Relaxed point defects in GdNbO4 (C2/c)

Each is one defect in a periodic cell, named by the atoms that it adds and removes. Nearby atoms may have rearranged, and its site needn't be the most stable one. Unless it was free, the lattice is the bulk crystal's, which may come from another functional.

One Nb vacancy (Gd10Nb9O40, net moment 1 μB), relaxed in r2SCAN:
59
Lattice="7.3218 5.5596 3.832 7.3218 -5.5596 3.832 3.2327 -5.5596 -7.6662" pbc="T T T"
O 6.139 -5.232 -4.986
Gd 7.723 -7.027 -4.733
O 6.452 -2.391 -4.319
O 9.824 -4.117 -3.298
O 10.956 -3.423 -3.302
O 3.931 -3.223 -3.146
O 11.869 -6.05 -2.964
Gd 5.992 -4.198 -2.873
O 8.059 -0.489 -2.928
Gd 9.636 -9.697 -2.796
O 7.58 -5.948 -2.669
O 11.238 -0.426 -2.623
O 11.803 -8.833 -2.465
O 9.347 -7.973 -1.275
O 12.883 -2.37 -1.31
O 5.872 -2.294 -1.285
O 6.373 0.452 -1.072
Nb 8.113 -6.609 -0.982
Gd 11.477 -6.976 -0.891
Nb 15.1 -6.702 -0.869
O 9.753 -5.466 -0.853
Nb 4.405 -1.225 -0.858
Nb 11.457 -1.237 -0.924
O 13.246 -5.265 -0.672
O 5.946 -5.081 -0.746
O 10.008 -2.358 -0.653
Gd 7.922 -1.313 -0.717
O 9.603 0.36 -0.662
O 2.938 -2.313 -0.525
O 14.81 -3.297 0.595
O 7.654 -3.183 0.687
O 4.694 -0.351 0.824
O 11.741 -0.373 0.771
O 7.958 -5.833 0.887
Nb 6.259 -4.385 1.003
Nb 13.37 -4.375 1.034
Gd 9.789 -4.165 0.969
Nb 2.7 1.213 0.999
Nb 9.805 1.227 1.036
Gd 6.295 1.602 0.954
O 11.553 -5.903 1.288
O 11.961 -3.212 1.294
O 7.892 -0.257 1.298
O 4.835 -3.206 1.355
O 8.431 2.414 1.371
O 9.585 -2.325 2.566
O 5.975 3.298 2.596
O 10.084 0.389 2.718
Gd 11.782 -1.418 2.919
Gd 8.092 4.212 2.879
Nb 8.223 -1.167 3.005
O 9.771 -5.193 3.143
O 6.692 -2.16 3.335
O 13.907 -2.215 3.299
O 6.478 0.64 3.284
O 11.439 -3.204 4.493
Gd 10.056 1.366 4.866
O 11.7 -0.329 5.038
O 13.709 0.426 6.624
